Relaxed surfaces of Th3Pt4 (R-3)

Miller indices refer to the conventional cell with roughly a = 13.8 Å, c = 5.9 Å. A slab's termination, or an adsorbate's site, needn't be the most stable one. Unless it was free, the lattice is the bulk crystal's, which may come from another functional.

A (11-20) slab (16 Pt and 12 Th atoms), relaxed in r2SCAN:
28
Lattice="5.7879 0 0 1.9293 7.9672 0 0 0 29.3844" pbc="T T F"
Pt 2.499 4.466 8.417
Th 5.41 4.496 8.539
Pt 5.456 1.554 9.381
Th 2.517 1.838 9.596
Pt 5.291 6.995 10.147
Th 2.422 6.679 10.309
Pt 3.918 4.095 11.029
Pt 1.05 4.121 11.081
Th 5.293 1.672 12.255
Pt 2.275 0.724 12.406
Th 5.244 5.981 12.973
Pt 2.261 6.644 13.51
Th 2.49 3.547 13.764
Pt 4.137 0.624 14.714
Pt 5.51 3.36 14.67
Th 1.368 0.436 15.62
Pt 3.527 5.306 15.875
Th 6.331 5.97 16.411
Pt 1.584 3.259 16.978
Th 4.353 2.311 17.129
Pt 4.738 7.83 18.303
Pt 7.658 7.855 18.356
Th 3.366 5.272 19.075
Pt 6.284 4.955 19.237
Th 1.342 2.146 19.788
Pt 4.19 2.43 20.003
Th 6.166 7.455 20.846
Pt 3.289 7.484 20.967

A (11-20) slab (32 Pt and 24 Th atoms), relaxed in r2SCAN:
56
Lattice="5.7879 0 0 -1.9293 15.9344 0 0 0 29.4196" pbc="T T F"
Pt 3.625 15.736 7.826
Pt 0.838 15.748 7.88
Th -0.631 13.484 8.756
Th 3.215 5.052 8.92
Pt 2.145 12.634 9.216
Pt 0.275 4.69 9.299
Th 1.173 1.709 9.421
Th 3.066 10.015 9.631
Pt 0.089 10.421 10.106
Pt 3.953 2.49 10.174
Th 2.35 15.387 10.349
Th 0.348 7.458 10.495
Pt 3.262 7.306 10.736
Pt 4.173 12.508 11.323
Pt -0.393 15.13 11.264
Pt 2.392 4.587 11.57
Th -0.485 4.299 12.115
Th 1.337 12.376 12.132
Pt 5.508 1.229 12.364
Pt 1.689 9.3 12.365
Th 2.48 1.827 12.934
Th 4.416 9.995 13.065
Pt -0.291 7.299 13.493
Pt 1.601 15.17 13.588
Th 2.555 6.622 13.724
Th -1.422 14.364 13.872
Pt 1.009 4.019 14.638
Pt 3.769 4.001 14.622
Pt 0.09 11.933 14.798
Pt 2.849 11.916 14.782
Th 5.28 1.57 15.547
Th 1.304 9.313 15.696
Pt 2.258 0.765 15.831
Pt 4.15 8.635 15.926
Th -0.557 5.939 16.354
Th 1.378 14.107 16.486
Pt 2.17 6.635 17.054
Pt -1.649 14.705 17.056
Th 2.522 3.558 17.288
Th 4.344 11.635 17.304
Pt 1.467 11.347 17.85
Pt -0.315 3.426 18.097
Pt 4.251 0.805 18.156
Pt 0.596 8.628 18.683
Th 3.511 8.477 18.924
Th 1.508 0.548 19.07
Pt -0.094 13.444 19.246
Pt 3.77 5.513 19.314
Th 0.793 5.92 19.789
Th 2.686 14.225 19.999
Pt 3.584 11.244 20.121
Pt 1.713 3.3 20.203
Th 0.644 10.883 20.5
Th 4.49 2.45 20.664
Pt 3.021 0.186 21.539
Pt 0.234 0.199 21.593

A (14-50) slab (32 Pt and 24 Th atoms), relaxed in r2SCAN:
56
Lattice="5.7879 0 0 1.9293 21.0793 0 0 0 24.305" pbc="T T F"
Pt 5.96 9.349 8.086
Th 4.512 12.288 8.127
Th 1.413 14.903 8.144
Pt 0.021 0.043 8.171
Pt 2.878 0.041 8.222
Pt 3.343 5.749 8.217
Th 4.392 2.578 8.372
Th 6.102 6.182 8.359
Th 3.175 8.932 8.426
Th 3.449 18.432 8.36
Pt 1.485 3.554 8.573
Pt 1.706 11.964 8.603
Pt 4.258 15.184 8.55
Pt 6.243 17.568 8.588
Pt 2.486 16.631 10.438
Th 6.347 19.907 10.445
Th 1.356 1.293 10.474
Pt 1.772 7.496 10.514
Pt 5.561 13.326 10.513
Pt 4.699 7.533 10.58
Th 6.309 10.203 10.831
Pt 3.526 11.056 10.786
Pt 5.976 4.06 11.049
Th 3.198 4.888 10.987
Pt 3.549 19.342 11.141
Th 5.387 16.308 11.244
Pt 4.116 1.777 11.254
Th 2.567 13.748 11.39
Th 3.221 8.837 12.915
Th 6.189 6.277 13.061
Pt 7.46 20.808 13.051
Pt 2.239 3.242 13.164
Th 2.59 17.696 13.318
Pt 5.6 18.525 13.256
Pt 2.262 11.529 13.519
Th 5.267 12.381 13.474
Pt 6.877 15.052 13.725
Th 2.502 0.213 13.831
Pt 6.014 9.259 13.792
Pt 4.016 15.089 13.791
Th 5.228 2.678 13.86
Pt 3.302 5.954 13.867
Pt 5.333 5.017 15.717
Pt 4.082 10.621 15.702
Pt 4.303 19.031 15.732
Pt 1.53 7.401 15.755
Th 2.339 4.153 15.945
Th 2.613 13.653 15.879
Th 5.474 16.403 15.946
Th 7.184 20.007 15.933
Pt 0.981 1.465 16.083
Pt 3.838 1.463 16.134
Pt 2.445 16.836 16.088
Th 4.375 7.682 16.161
Th 1.276 10.297 16.178
Pt 5.616 13.236 16.219

A (10-10) slab (24 Pt and 18 Th atoms), relaxed in r2SCAN with the first 16 atoms held:
42
Lattice="5.7879 0 0 0 13.7996 0 0 0 27.577" pbc="T T F"
Pt 4.151 1.129 11.8
Pt 0.292 3.468 11.794
Th 3.311 4.284 11.996
Pt 1.929 6.9 12.472
Pt 4.823 6.9 12.472
Th 0.548 9.515 12.947
Pt 3.566 10.332 13.15
Pt 5.495 12.671 13.144
Pt 2.222 2.303 13.822
Th 2.477 12.904 13.953
Th 5.24 1.72 14.428
Th 0.548 5.18 14.499
Th 3.311 7.796 14.975
Pt 3.566 4.596 15.105
Pt 0.292 8.029 15.783
Pt 2.222 10.367 15.777
Th 1.545 11.274 8.276
Pt 0.051 0.007 8.4
Pt 2.913 0.061 8.448
Pt 4.249 10.299 8.39
Th 4.488 2.499 9.027
Pt 1.58 3.281 9.263
Pt 3.523 5.411 9.366
Pt 0.569 9.005 9.949
Th 0.475 5.934 9.976
Th 3.389 8.533 10.413
Th 4.42 12.24 10.469
Th 1.41 0.835 10.907
Pt 1.634 11.531 11.129
Th 5.247 11.318 15.938
Pt 1.026 0.19 16.484
Pt 3.853 0.21 16.573
Th 2.239 2.891 17.112
Pt 5.131 2.944 17.223
Pt 1.827 5.927 17.2
Th 4.697 5.789 17.743
Pt 4.092 9.031 17.749
Th 1.315 8.621 18.286
Th 2.548 11.945 18.27
Pt 5.566 11.359 18.811
Th 5.419 0.586 19.041
Pt 2.477 0.811 19.199

A (4-3-11) slab (64 Pt and 48 Th atoms), relaxed in r2SCAN:
112
Lattice="12.5112 0 0 0.8766 17.6831 0 0 0 27.1252" pbc="T T F"
Pt 10.973 16.471 8.104
Pt 5.731 14.169 8.809
Th 0.542 2.765 8.867
Pt 5.171 5.34 8.872
Th 1.071 11.568 8.879
Pt 7.066 0.813 9.008
Pt 7.624 9.597 8.983
Pt 0.898 17.677 9.049
Th 4.723 2.441 9.116
Pt 10.246 4.129 9.131
Pt 12.884 8.794 9.081
Th 5.271 11.291 9.058
Pt 10.749 12.917 9.081
Th 3.516 16.229 9.12
Th 3.025 7.448 9.185
Th 8.505 15.505 9.235
Th 7.834 6.639 9.316
Th 9.815 1.214 9.557
Pt 2.436 4.633 9.583
Th 10.324 10.111 9.566
Pt 2.986 13.433 9.587
Pt 7.461 3.64 9.743
Pt 7.977 12.451 9.728
Th 12.071 6.104 9.96
Th 12.51 14.944 9.957
Pt 5.499 8.23 10.246
Pt 5.978 16.942 10.215
Pt 2.414 1.196 10.399
Pt 2.969 10.096 10.445
Pt 9.874 7.564 11.239
Pt 11.677 3.084 11.444
Pt 12.176 11.93 11.436
Pt 10.368 16.429 11.402
Th 5.695 14.023 11.536
Th 5.159 5.145 11.609
Pt 2.499 15.376 11.805
Th 7.066 0.978 11.905
Pt 2.081 6.529 11.87
Th 7.565 9.802 11.889
Pt 4.424 2.323 12.006
Th 9.055 4.409 11.965
Pt 5.006 11.205 11.999
Th 9.547 13.234 11.969
Th 12.396 0.211 12.094
Th 12.874 9.04 12.071
Th 1.795 3.679 12.43
Pt 7.229 6.964 12.402
Th 2.321 12.51 12.411
Pt 7.736 15.794 12.461
Pt 9.778 1.393 12.822
Pt 11.828 5.74 12.795
Pt 10.273 10.194 12.754
Pt 12.289 14.553 12.828
Th 4.073 8.39 12.896
Th 4.493 17.187 12.856
Pt 6.652 3.447 13.569
Pt 7.174 12.308 13.557
Th 9.753 7.366 14.229
Pt 1.537 1.202 14.297
Pt 1.998 10.015 14.33
Pt 4.048 14.363 14.303
Th 10.21 16.251 14.269
Pt 3.553 5.561 14.371
Th 11.505 3.246 14.715
Pt 6.597 8.791 14.723
Th 12.031 12.077 14.695
Pt 6.967 17.645 14.664
Th 1.43 15.545 15.031
Pt 8.82 4.551 15.126
Th 0.952 6.716 15.054
Pt 9.402 13.433 15.119
Th 4.279 2.522 15.157
Th 6.261 5.953 15.237
Th 4.772 11.347 15.16
Th 6.76 14.778 15.221
Pt 11.327 0.379 15.32
Pt 11.745 9.227 15.256
Th 8.667 10.61 15.516
Th 8.131 1.732 15.589
Pt 1.65 3.826 15.689
Pt 2.149 12.672 15.682
Pt 4.334 17.01 15.723
Pt 3.952 8.192 15.886
Pt 10.858 5.659 16.681
Pt 11.412 14.56 16.726
Pt 8.327 7.526 16.879
Pt 8.725 16.497 16.911
Th 1.316 0.811 17.168
Th 1.755 9.652 17.165
Pt 5.849 3.304 17.398
Pt 6.365 12.116 17.383
Pt 10.84 2.323 17.538
Pt 11.39 11.122 17.542
Th 3.502 5.645 17.559
Th 4.011 14.541 17.568
Th 5.992 9.117 17.81
Th 5.321 0.25 17.89
Th 10.801 8.308 17.94
Pt 3.077 2.839 18.044
Pt 0.942 6.962 18.044
Pt 3.58 11.627 17.994
Th 9.103 13.315 18.009
Th 11.187 17.21 18.005
Th 8.555 4.465 18.068
Pt 6.202 6.158 18.143
Pt 6.76 14.942 18.117
Pt 1.293 15.762 18.076
Th 0.244 4.188 18.246
Pt 8.095 1.587 18.316
Pt 8.655 10.416 18.253
Th 0.772 12.99 18.258
Pt 3.73 16.968 19.021

A (41-50) slab (32 Pt and 24 Th atoms), relaxed in r2SCAN with the first 20 atoms held:
56
Lattice="5.7879 0 0 -1.9293 21.0793 0 0 0 26.0729" pbc="T T F"
Pt -0.292 18.32 11.275
Th 0.548 5.616 11.713
Pt 0 13.551 11.732
Pt 2.894 13.551 11.732
Th 1.382 0.407 11.752
Pt 0.292 8.782 12.19
Pt 4.151 0.483 12.59
Th 3.311 8.094 12.675
Th -1.382 16.029 12.694
Pt 0.292 2.78 13.026
Pt 1.637 16.793 13.047
Th 3.311 3.544 13.379
Th 4.406 11.479 13.398
Pt 3.566 19.091 13.483
Pt 1.637 10.791 13.883
Pt 1.929 6.023 14.34
Pt 4.823 6.023 14.34
Th 0.548 19.167 14.321
Th 1.382 13.958 14.36
Pt 2.222 1.254 14.798
Pt 2.298 17.752 8.334
Th 2.383 5.268 8.44
Th -0.375 18.769 8.426
Pt 1.449 13.152 8.844
Pt -0.464 5.223 8.85
Pt 0.012 0.08 9.092
Th 4.326 13.317 9.127
Pt 2.855 0.151 9.172
Th 4.845 8.104 9.322
Pt -1.435 16.22 9.617
Pt 1.939 7.804 9.902
Th 4.605 2.497 10.076
Th 1.409 15.727 10.125
Pt 1.795 3.244 10.481
Pt 4.441 10.699 10.473
Th 1.544 10.913 10.657
Th 2.466 19.234 10.767
Pt 3.473 5.585 11.032
Pt 4.244 13.989 15.041
Th 5.251 0.34 15.306
Th 0.385 8.66 15.416
Pt 3.277 8.875 15.6
Pt 0.134 16.33 15.592
Th 0.52 3.847 15.948
Th 3.112 17.076 15.997
Pt -0.01 11.769 16.171
Pt 3.364 3.354 16.456
Th 2.872 11.47 16.751
Th 3.391 6.257 16.946
Pt -0.926 19.422 16.9
Pt 1.917 19.493 16.981
Pt 0.48 6.422 17.229
Pt 2.393 14.351 17.223
Th 2.304 0.804 17.647
Th -0.453 14.306 17.633
Pt 5.419 1.821 17.739

A (3-2-12) slab (40 Pt and 30 Th atoms), relaxed in r2SCAN:
70
Lattice="8.8524 0 0 2.5228 14.7501 0 0 0 26.3853" pbc="T T F"
Pt 2.926 2.03 7.916
Pt 10.82 14.295 8.016
Th 5.607 0.608 8.055
Th 2.21 11.313 8.058
Pt 5.465 7.017 8.237
Th 7.77 9.079 8.206
Th 2.975 5.594 8.338
Pt 5.434 3.485 8.359
Pt 1.802 8.418 8.427
Pt 8.998 6.078 8.633
Pt 5.445 11.082 8.595
Pt 8.268 12.38 8.653
Th 8.964 2.499 8.815
Th 4.827 13.967 8.93
Th 4.214 8.815 10.144
Th 6.685 5.341 10.235
Pt 9.627 10.361 10.322
Pt 6.568 1.976 10.609
Th 3.684 2.689 10.567
Pt 3.555 11.799 10.677
Pt 7.138 14.452 10.738
Pt 1.189 4.403 10.804
Pt 7.078 8.455 10.835
Th 10.12 13.839 10.802
Pt 1.169 0.921 10.964
Pt 3.778 5.942 11.11
Th 6.957 11.396 11.124
Th 9.809 7.382 11.207
Pt 5.593 4.079 12.665
Th 8.452 2.678 12.8
Th 4.818 13.587 12.817
Th 10.662 10.979 13.03
Pt 8.252 5.5 13.061
Pt 4.65 10.398 13.075
Pt 2.523 1.84 13.193
Pt 8.21 9.215 13.193
Pt 2.919 8.032 13.31
Pt 8.169 12.929 13.324
Th 5.759 7.45 13.355
Th 5.446 1.001 13.585
Th 2.751 4.842 13.568
Pt 10.828 14.35 13.72
Th 6.612 11.047 15.179
Th 9.464 7.033 15.261
Pt 3.79 12.487 15.275
Pt 3.876 2.758 15.422
Pt 9.283 3.977 15.647
Th 6.301 4.59 15.583
Pt 9.343 9.975 15.55
Pt 6.379 14.027 15.581
Pt 4.014 6.631 15.709
Th 1.362 0.99 15.819
Pt 7.33 1.703 15.776
Pt 6.794 8.068 16.063
Th 3.355 9.615 16.241
Th 9.736 13.088 16.15
Th 2.742 4.462 17.455
Th 4.934 1.181 17.57
Pt 8.153 6.049 17.732
Pt 2.123 7.347 17.791
Pt 7.423 12.351 17.752
Pt 8.464 0.194 18.026
Pt 5.766 10.011 17.959
Th 4.594 12.835 18.047
Pt 2.103 11.413 18.148
Th 8.651 9.351 18.179
Th 8.291 3.072 18.33
Th 5.359 7.116 18.327
Pt 5.601 4.135 18.369
Pt 2.12 1.649 18.47

A (3-1-21) slab (48 Pt and 36 Th atoms), relaxed in r2SCAN:
84
Lattice="11.092 0 0 3.0381 16.111 0 0 0 26.3028" pbc="T T F"
Pt 3.955 0.174 8.086
Pt 8.796 0.825 8.094
Pt 5.234 8.182 8.198
Pt 11.706 3.786 8.413
Pt 13.045 11.564 8.512
Th 6.207 1.803 8.749
Th 7.39 9.963 8.88
Th 2.644 5.764 9.125
Th 10.024 6.084 9.069
Th 3.999 13.453 9.113
Th 11.462 14.318 9.147
Pt 12.103 8.153 9.259
Pt 14.048 16.067 9.494
Pt 7.587 4.235 9.576
Pt 8.977 12.32 9.573
Th 2.37 1.785 9.833
Pt 4.663 3.941 10.041
Th 3.625 9.591 10.061
Pt 6.111 12.064 10.234
Th 9.711 2.457 10.338
Th 6.349 6.697 10.34
Th 7.752 14.83 10.362
Th 11.088 10.655 10.465
Pt 8.963 8.385 10.649
Pt 7.392 0.37 10.999
Pt 11.745 4.578 11.147
Pt 13.146 12.667 11.196
Pt 4.956 15.127 11.262
Pt 3.706 6.791 11.554
Pt 4.678 1.466 11.709
Pt 9.006 5.622 11.681
Pt 6.262 9.494 11.676
Pt 10.447 13.661 11.762
Th 11.901 7.441 12.167
Th 13.238 15.436 12.35
Th 8.262 11.463 12.441
Th 6.877 3.319 12.451
Pt 0.635 2.102 12.742
Th 3.142 4.053 12.658
Pt 2.186 10.149 12.827
Th 4.47 12.103 12.757
Pt 6.791 13.986 13.036
Pt 5.82 5.89 13.267
Th 8.141 7.772 13.546
Pt 10.425 9.726 13.476
Pt 8.938 1.662 13.561
Th 9.469 15.822 13.644
Th 2.696 0.446 13.852
Th 4.349 8.412 13.862
Th 10.465 4.439 13.953
Th 11.802 12.435 14.136
Pt 2.164 6.214 14.541
Pt 4.895 2.299 14.594
Pt 6.349 10.382 14.627
Pt 3.605 14.253 14.621
Pt 8.905 13.084 14.748
Pt 7.655 4.749 15.041
Pt 10.557 7.208 15.107
Pt 11.958 15.298 15.156
Pt 2.181 3.394 15.303
Pt 3.648 11.49 15.654
Th 12.615 9.221 15.838
Th 4.859 5.045 15.941
Th 10.953 1.308 15.965
Th 6.262 13.178 15.963
Pt 6.5 7.812 16.069
Th 8.986 10.284 16.242
Pt 7.948 15.935 16.262
Th 7.203 1.98 16.47
Pt 3.634 7.555 16.73
Pt 5.024 15.64 16.727
Pt 9.655 3.809 16.809
Pt 11.6 11.722 17.044
Th 1.149 5.558 17.156
Th 8.612 6.422 17.19
Th 13.679 13.791 17.234
Th 9.967 14.112 17.177
Th 5.221 9.912 17.422
Th 3.366 1.962 17.554
Pt 10.658 8.312 17.79
Pt 11.997 16.089 17.89
Pt 7.377 11.693 18.105
Pt 0.777 2.939 18.209
Pt 5.617 3.59 18.216

A (01-12) slab (32 Pt and 24 Th atoms), relaxed in r2SCAN with the first 24 atoms held:
56
Lattice="8.1975 0 0 0 13.7996 0 0 0 26.8706" pbc="T T F"
Pt 8.011 8.029 11.434
Th 4.728 0.896 11.503
Th 1.122 5.18 11.488
Pt 6.561 3.432 11.685
Th 2.63 9.515 11.854
Th 7.623 11.184 12.204
Pt 3.692 3.468 12.373
Th 0.933 1.72 12.57
Th 5.525 6.004 12.555
Pt 2.242 12.671 12.624
Pt 5.592 9.203 12.833
Pt 6.835 0 13.435
Pt 2.737 6.9 13.435
Pt 8.079 4.596 14.037
Pt 3.232 1.129 14.247
Th 8.146 7.796 14.316
Th 4.54 12.08 14.301
Pt 1.782 10.332 14.498
Th 6.048 2.615 14.666
Th 2.843 4.284 15.017
Pt 7.109 10.367 15.186
Pt 5.659 5.771 15.437
Th 4.351 8.62 15.382
Th 0.745 12.904 15.367
Pt 0.292 0.045 7.387
Th 6.357 12.546 8.638
Pt 4.905 1.432 8.721
Pt 1.466 4.729 8.804
Th 1.132 7.676 8.825
Th 7.789 2.317 9.009
Pt 2.945 10.044 9.156
Th 4.399 4.247 9.469
Pt 8.179 10.322 9.46
Th 1.941 12.889 9.568
Pt 6.903 5.871 9.817
Th 5.64 8.741 9.831
Pt 2.342 2.155 10.023
Pt 3.416 6.875 10.448
Pt 7.58 13.784 10.802
Pt 4.696 11.647 10.966
Pt 0.768 2.18 15.668
Pt 2.125 6.915 16.115
Pt 5.951 0.046 16.317
Pt 3.211 11.686 16.872
Th 8.017 5.19 17.128
Pt 6.732 8.009 17.077
Th 3.337 1.007 17.17
Pt 5.494 3.431 17.434
Th 1.169 9.503 17.481
Th 6.044 11.265 17.691
Pt 2.368 3.659 17.768
Th 7.643 1.482 18.041
Th 4.233 6.064 18.118
Pt 4.09 9.096 18.104
Pt 0.638 12.552 18.129
Pt 1.585 6.901 18.764
